Relaxed structures: Ca4In2O

In Ca4In2O, one Ca atom in 16 (13-fold site) was replaced by Mg, Sr or Pb. All runs used one cell of 28 atoms, in which the atoms and the lattice relaxed.

Ca4In2O (I41/amd), relaxed in HSE06:
{"group": "I4_1/amd", "origin": 2, "cell": {"a": 4.947, "c": 27.664}, "sites": [["Ca", "8e", 0, 0.25, 0.1252], ["Ca", "8e", 0, 0.25, 0.7905], ["In", "8e", 0, 0.25, 0.2878], ["O", "4a", 0, 0.25, 0.875]]}

Mg substituting for Ca (13-fold site) in Ca4In2O (I41/amd), 1 in 16, relaxed in r2SCAN:
28
Lattice="-4.9221 4.9034 0 -4.9224 -4.9036 0 -2.4612 -2.4518 13.6345" pbc="T T T"
Ca -7.383 -2.452 2.286
Ca -2.461 -2.452 2.264
In -4.922 0 2.329
In -4.922 -4.904 2.359
In -4.921 -2.446 4.449
In -4.924 2.446 4.449
Ca -7.358 0.007 4.507
Ca -2.487 -0.007 4.507
Ca -4.922 -4.904 6.782
O -7.387 -4.905 6.853
Ca -7.383 -2.452 6.859
Ca -2.461 -2.452 6.864
O -7.38 0.001 6.853
Ca -4.922 0 6.882
Ca -7.304 -4.903 9.201
Ca -7.463 -0.001 9.201
In -4.923 -2.502 9.256
In -9.844 -2.402 9.256
In -7.383 -2.452 11.292
In -2.461 -2.452 11.292
Ca -4.922 0 11.295
Mg -4.922 -4.904 11.382
O -4.922 -4.904 13.504
Ca -4.921 -2.457 13.54
Ca -9.846 -2.446 13.54
Ca -7.376 -4.902 13.588
Ca -7.391 -0.002 13.588
O -4.922 0 13.609

Mg substituting for Ca (13-fold site) in Ca4In2O (I41/amd), 1 in 16, relaxed in PBEsol:
28
Lattice="-4.8746 4.8581 0 -4.8749 -4.8583 0 -2.4374 -2.4292 13.5294" pbc="T T T"
In -4.875 -4.858 2.341
Ca -7.312 -2.429 2.269
Ca -2.437 -2.429 2.252
In -4.875 0 2.312
In -4.873 -2.424 4.415
In -4.876 2.424 4.415
Ca -7.287 0.005 4.473
Ca -2.462 -0.005 4.473
Ca -4.875 -4.858 6.724
O -7.316 -4.86 6.798
Ca -7.312 -2.429 6.811
Ca -2.437 -2.429 6.815
O -7.309 0.001 6.798
Ca -4.875 0 6.819
Ca -7.239 -4.858 9.126
Ca -7.385 -0.001 9.126
In -4.875 -2.475 9.178
In -9.749 -2.384 9.178
In -7.312 -2.429 11.204
In -2.437 -2.429 11.203
Ca -4.875 0 11.21
Mg -4.875 -4.858 11.279
O -4.875 -4.858 13.421
Ca -9.751 -2.422 13.436
Ca -4.873 -2.437 13.436
Ca -7.303 -4.857 13.491
Ca -7.321 -0.001 13.491
O -4.875 0 13.507

Mg substituting for Ca (13-fold site) in Ca4In2O (I41/amd), 1 in 16, relaxed in HSE06:
28
Lattice="-4.9506 4.9296 0 -4.9507 -4.9298 0 -2.4754 -2.4649 13.6545" pbc="T T T"
Ca -7.426 -2.465 2.279
Ca -2.475 -2.465 2.265
In -4.951 0 2.339
In -4.951 -4.93 2.371
In -4.95 -2.458 4.447
In -4.951 2.458 4.447
Ca -7.399 0.005 4.52
Ca -2.503 -0.006 4.52
Ca -4.951 -4.93 6.791
O -7.43 -4.932 6.864
Ca -7.426 -2.465 6.868
Ca -2.475 -2.465 6.871
O -7.422 0.002 6.864
Ca -4.951 0 6.898
Ca -7.343 -4.93 9.211
Ca -7.509 0 9.211
In -4.951 -2.52 9.282
In -9.901 -2.41 9.282
In -7.426 -2.465 11.299
In -2.475 -2.465 11.3
Ca -4.951 0 11.317
Mg -4.951 -4.93 11.402
O -4.951 -4.93 13.524
Ca -7.416 -4.928 13.601
Ca -9.903 -2.458 13.562
Ca -4.949 -2.472 13.562
Ca -7.436 -0.002 13.601
O -4.951 0 13.627

Sr substituting for Ca (13-fold site) in Ca4In2O (I41/amd), 1 in 16, relaxed in r2SCAN:
28
Lattice="-4.9325 4.9373 0 -4.9326 -4.9374 0 -2.4663 -2.4687 13.911" pbc="T T T"
O -7.399 -2.469 0.018
Ca -4.936 -2.469 0.039
Ca -7.398 0.001 0.038
Ca -2.467 -0.001 0.038
Ca -4.929 2.469 0.039
O -2.466 -2.469 0.093
In -4.933 -4.937 2.428
Ca -7.399 -2.469 2.371
Ca -2.466 -2.469 2.394
In -4.933 0 2.438
In -4.935 -2.471 4.541
In -4.931 2.471 4.541
Ca -7.409 -0.007 4.598
Ca -2.456 0.007 4.598
Ca -4.933 -4.937 6.947
Ca -2.466 -2.469 6.944
O -7.399 -0.001 6.935
Ca -4.933 0 6.905
O -2.467 0.001 6.935
Ca -7.399 -2.469 6.95
Ca -7.438 -4.939 9.277
In -9.865 -2.504 9.32
In -4.932 -2.434 9.32
Ca -7.359 0.001 9.277
Sr -4.933 -4.937 11.512
In -7.399 -2.469 11.477
In -2.466 -2.469 11.478
Ca -4.933 0 11.571

Sr substituting for Ca (13-fold site) in Ca4In2O (I41/amd), 1 in 16, relaxed in PBEsol:
28
Lattice="-4.8841 4.8881 0 -4.8843 -4.8882 0 -2.4421 -2.4441 13.7865" pbc="T T T"
O -7.326 -2.444 0.017
Ca -4.887 -2.445 0.044
Ca -7.325 0.001 0.03
Ca -2.443 -0.001 0.03
Ca -4.881 2.445 0.044
O -2.442 -2.444 0.089
Ca -7.326 -2.444 2.349
In -4.884 -4.888 2.406
Ca -2.442 -2.444 2.372
In -4.884 0 2.416
In -4.887 -2.446 4.501
In -4.882 2.446 4.501
Ca -7.336 -0.007 4.557
Ca -2.433 0.007 4.557
Ca -4.884 0 6.839
Ca -4.884 -4.888 6.878
Ca -7.326 -2.444 6.895
Ca -2.442 -2.444 6.888
O -7.326 -0.001 6.873
O -2.442 0.001 6.873
Ca -7.363 -4.89 9.195
In -9.769 -2.479 9.238
In -4.884 -2.409 9.238
Ca -7.29 0.001 9.195
Sr -4.884 -4.888 11.408
In -7.326 -2.444 11.374
In -2.442 -2.444 11.376
Ca -4.884 0 11.467

Sr substituting for Ca (13-fold site) in Ca4In2O (I41/amd), 1 in 16, relaxed in HSE06:
28
Lattice="-4.9581 4.9655 0 -4.9582 -4.9656 0 -2.4791 -2.4828 13.9269" pbc="T T T"
O -7.437 -2.483 0.018
Ca -4.961 -2.484 0.034
Ca -7.436 0.002 0.039
Ca -2.48 -0.002 0.039
Ca -4.955 2.483 0.034
O -2.479 -2.483 0.092
In -4.958 -4.966 2.439
Ca -7.437 -2.483 2.367
Ca -2.479 -2.483 2.389
In -4.958 0 2.449
In -4.96 -2.485 4.538
In -4.956 2.485 4.538
Ca -7.447 -0.007 4.61
Ca -2.47 0.007 4.61
O -7.437 -0.002 6.943
Ca -4.958 0 6.918
O -2.479 0.002 6.943
Ca -4.958 -4.966 6.959
Ca -7.437 -2.483 6.956
Ca -2.479 -2.483 6.951
Ca -7.475 -4.967 9.282
In -9.917 -2.516 9.342
In -4.958 -2.45 9.342
Ca -7.4 0.001 9.282
Sr -4.958 -4.966 11.53
In -7.437 -2.483 11.48
In -2.479 -2.483 11.482
Ca -4.958 0 11.59

Pb substituting for Ca (13-fold site) in Ca4In2O (I41/amd), 1 in 16, relaxed in r2SCAN:
28
Lattice="-4.9295 4.847 0 -4.9295 -4.847 0 -2.4648 -2.4235 14.1373" pbc="T T T"
O -2.465 -2.424 0.373
Ca -7.394 -2.424 2.308
In -4.93 -4.847 2.521
Ca -2.465 -2.424 2.543
In -4.929 0 2.505
In -4.949 -2.418 4.615
In -4.91 2.418 4.615
Ca -7.395 -0.058 4.694
Ca -2.464 0.058 4.694
Ca -2.465 -2.424 7.005
Ca -4.93 0 7.04
O -7.394 -4.843 7.073
Ca -4.93 -4.847 7.08
Ca -7.394 -2.424 7.065
O -7.394 -0.004 7.073
Ca -7.414 -4.861 9.456
In -9.861 -2.49 9.472
In -4.927 -2.357 9.472
Ca -7.375 0.014 9.456
Pb -4.93 -4.847 11.451
In -7.394 -2.424 11.658
In -2.465 -2.424 11.673
Ca -4.929 0 11.819
Ca -7.294 -4.845 14.076
Ca -4.932 -2.503 14.128
Ca -9.857 -2.344 14.128
Ca -7.494 -0.002 14.076
O -4.93 0 14.128

Pb substituting for Ca (13-fold site) in Ca4In2O (I41/amd), 1 in 16, relaxed in PBEsol:
28
Lattice="-4.8814 4.8004 0 -4.881 -4.8001 0 -2.4405 -2.4 14.0249" pbc="T T T"
O -2.441 -2.4 0.365
Ca -7.322 -2.4 2.291
In -4.881 -4.8 2.494
Ca -2.441 -2.4 2.521
In -4.881 0 2.479
In -4.902 -2.395 4.583
In -4.86 2.395 4.583
Ca -7.323 -0.056 4.657
Ca -2.439 0.056 4.657
O -7.321 -4.797 7.014
Ca -4.881 -4.8 7.018
Ca -7.322 -2.4 7.013
Ca -2.441 -2.4 6.952
O -7.322 -0.003 7.014
Ca -4.881 0 6.98
Ca -7.335 -4.814 9.375
In -9.764 -2.469 9.395
In -4.879 -2.331 9.395
Ca -7.308 0.015 9.375
Pb -4.881 -4.8 11.38
In -7.322 -2.4 11.567
In -2.441 -2.4 11.583
Ca -4.881 0 11.72
Ca -7.231 -4.799 13.979
Ca -4.884 -2.478 14.007
Ca -9.76 -2.322 14.007
Ca -7.412 -0.001 13.979
O -4.881 0 14.014

Pb substituting for Ca (13-fold site) in Ca4In2O (I41/amd), 1 in 16, relaxed in HSE06:
28
Lattice="-4.9518 4.858 0 -4.9518 -4.8579 0 -2.4759 -2.429 14.2329" pbc="T T T"
Ca -2.478 -0.083 0.003
Ca -7.426 0.083 0.003
O -2.476 -2.429 0.39
Ca -7.428 -2.429 2.311
In -4.952 0 2.533
In -4.952 -4.858 2.556
Ca -2.476 -2.429 2.556
In -4.97 -2.421 4.633
In -4.933 2.421 4.633
Ca -7.426 -0.062 4.73
Ca -2.478 0.062 4.73
Ca -2.476 -2.429 7.038
O -7.429 -4.853 7.116
Ca -4.952 -4.858 7.124
Ca -7.428 -2.429 7.104
O -7.426 -0.005 7.116
Ca -4.952 0 7.086
Ca -7.449 -4.873 9.502
Ca -7.406 0.015 9.502
In -9.906 -2.493 9.554
In -4.95 -2.365 9.554
Pb -4.952 -4.858 11.527
In -7.428 -2.429 11.724
In -2.476 -2.429 11.741
Ca -4.952 0 11.915
Ca -7.319 -4.855 14.175
Ca -7.536 -0.003 14.175
O -4.952 0 14.227
